Relaxed point defects in BeSiGa2As4 (I-4)

Each is one defect in a periodic cell, named by the atoms that it adds and removes. Nearby atoms may have rearranged, and its site needn't be the most stable one. Unless it was free, the lattice is the bulk crystal's, which may come from another functional.

One interstitial H atom (As24Be6Ga12HSi6, charge +1), loosely relaxed in r2SCAN:
49
Lattice="2.7506 -8.2519 -5.4782 2.7506 8.2519 -5.4782 8.2519 -2.7506 5.4782" pbc="T T T"
Si 5.503 -2.769 -8.229
Ga 8.307 -0.1 -8.148
Si 5.469 2.841 -8.127
As 4.075 -4.01 -6.804
As 6.895 -1.515 -6.777
As 4.086 1.485 -6.784
Ga 5.589 -5.416 -5.538
Be 8.268 -2.751 -5.485
Be 2.757 -2.744 -5.488
Ga 5.504 0.002 -5.463
Ga 11.008 -0.018 -5.457
Be 8.249 2.734 -5.483
Ga 5.488 5.49 -5.44
H 3.126 -7.18 -4.937
As 4.01 -1.419 -4.158
As 9.507 -1.417 -4.157
As 7.001 1.41 -4.16
As 4 4.06 -4.154
As 7.027 -4.054 -4.141
As 12.466 -4.115 -4.145
As 4.191 -6.711 -3.972
Si 2.748 0.001 -2.756
Ga 10.989 2.722 -2.766
Si 8.236 5.462 -2.768
Si 8.263 -5.509 -2.744
Ga 5.507 -2.73 -2.731
Ga 10.993 -2.741 -2.738
Si 8.253 -0.002 -2.738
Ga 5.51 2.736 -2.742
As 9.635 -9.75 -1.356
As 1.362 -1.311 -1.354
As 6.849 -6.766 -1.308
As 4.183 -4.2 -1.272
As 9.67 -4.244 -1.315
As 6.843 -1.256 -1.309
As 4.166 1.247 -1.321
As 9.668 1.255 -1.318
As 6.833 4.231 -1.318
Be 10.822 5.248 -0.221
Ga 8.25 -2.759 -0.003
Be 5.499 -0.005 -0.009
Be 10.993 -0.008 -0.013
Ga 8.233 2.723 -0.006
As 9.757 -6.839 1.303
As 6.76 -4.185 1.303
As 4.251 -1.348 1.31
As 9.744 -1.343 1.306
As 6.751 1.316 1.322
Ga 8.261 -0.017 2.722

One interstitial H atom (As24Be6Ga12HSi6, charge -1), loosely relaxed in r2SCAN:
49
Lattice="2.7506 -8.2519 -5.4782 2.7506 8.2519 -5.4782 8.2519 -2.7506 5.4782" pbc="T T T"
Si 5.166 -3.059 -8.514
Ga 8.191 -0.087 -8.176
Si 5.495 2.727 -8.238
As 6.79 -1.631 -6.92
As 4.09 1.454 -6.82
As 4.034 -4.057 -6.684
Be 8.199 -2.74 -5.561
Ga 5.534 -0.079 -5.55
Ga 10.985 -0.023 -5.492
Be 2.776 2.721 -5.521
Be 8.245 2.727 -5.502
Ga 5.505 -5.521 -5.435
As 4.011 -6.951 -4.157
As 7.009 -4.085 -4.166
As 12.447 -4.01 -4.222
As 3.999 -1.417 -4.161
As 9.473 -1.433 -4.188
As 6.984 1.38 -4.193
As 4.077 4.012 -4.24
Ga 5.503 -2.756 -2.759
Ga 10.977 -2.744 -2.768
Si 8.248 -0.006 -2.763
Ga 5.513 2.726 -2.779
Si 8.231 5.486 -2.767
Si 8.241 -5.513 -2.746
Si 2.75 -0.003 -2.746
Ga 10.984 2.736 -2.738
As 9.64 -9.754 -1.354
As 6.809 4.23 -1.36
As 6.816 -6.791 -1.335
As 4.173 -4.253 -1.347
As 9.66 -4.247 -1.319
As 1.337 -1.27 -1.323
As 6.837 -1.262 -1.32
As 4.161 1.27 -1.325
As 9.654 1.251 -1.318
Be 10.97 -5.507 0.029
Ga 2.775 -2.763 -0.014
Ga 8.259 -2.747 0.009
Be 5.497 0.012 -0.012
Ga 8.241 2.779 -0.007
As 9.716 -6.855 1.321
As 6.751 -4.179 1.304
As 4.239 -1.328 1.305
As 9.754 -1.326 1.324
As 6.754 1.347 1.318
H 9.739 1.577 1.588
Ga 8.255 0.02 2.757
Be 8.244 -2.731 5.436

One interstitial H atom (As24Be6Ga12HSi6, atomic moments summing to 0.4 μB), loosely relaxed in r2SCAN:
49
Lattice="2.7506 -8.2519 -5.4782 2.7506 8.2519 -5.4782 8.2519 -2.7506 5.4782" pbc="T T T"
Si 5.502 -2.769 -8.225
Ga 8.28 -0.119 -8.176
Si 5.448 2.83 -8.148
As 4.071 -4.018 -6.807
As 6.895 -1.525 -6.763
As 4.072 1.492 -6.768
Ga 5.593 -5.416 -5.533
Be 8.279 -2.75 -5.481
Ga 5.509 0.008 -5.463
Ga 11.012 -0.011 -5.475
Ga 5.472 5.501 -5.458
H 3.231 -7.244 -4.908
As 4.008 -1.419 -4.158
As 9.514 -1.41 -4.154
As 7.018 1.412 -4.159
As 12.477 -4.1 -4.141
As 7.034 -4.049 -4.143
As 3.996 4.068 -4.148
As 4.286 -6.654 -3.878
Si 2.741 -0.003 -2.754
Ga 5.509 2.732 -2.753
Si 8.246 -5.525 -2.745
Ga 5.501 -2.743 -2.738
Ga 10.994 -2.74 -2.738
Si 8.256 -0.002 -2.737
As 9.623 -9.768 -1.356
As 1.344 -1.3 -1.352
As 6.826 -6.785 -1.32
As 9.665 -4.253 -1.321
As 4.16 -4.207 -1.283
As 6.835 -1.257 -1.312
As 4.164 1.252 -1.325
As 9.678 1.264 -1.322
As 6.839 4.234 -1.327
Be 10.838 5.291 -0.2
Be 5.497 -5.516 -0.027
Be 11.004 -5.502 -0.01
Ga 8.243 -2.767 -0.002
Be 5.491 -0.006 -0.009
Be 10.987 -0.004 -0.001
Ga 8.244 2.734 -0.005
As 9.748 -6.838 1.309
As 6.745 -4.188 1.305
As 4.228 -1.348 1.303
As 9.737 -1.345 1.314
As 6.751 1.316 1.32
Ga 8.243 -5.52 2.692
Si 5.479 -2.779 2.684
Ga 8.243 -0.028 2.725
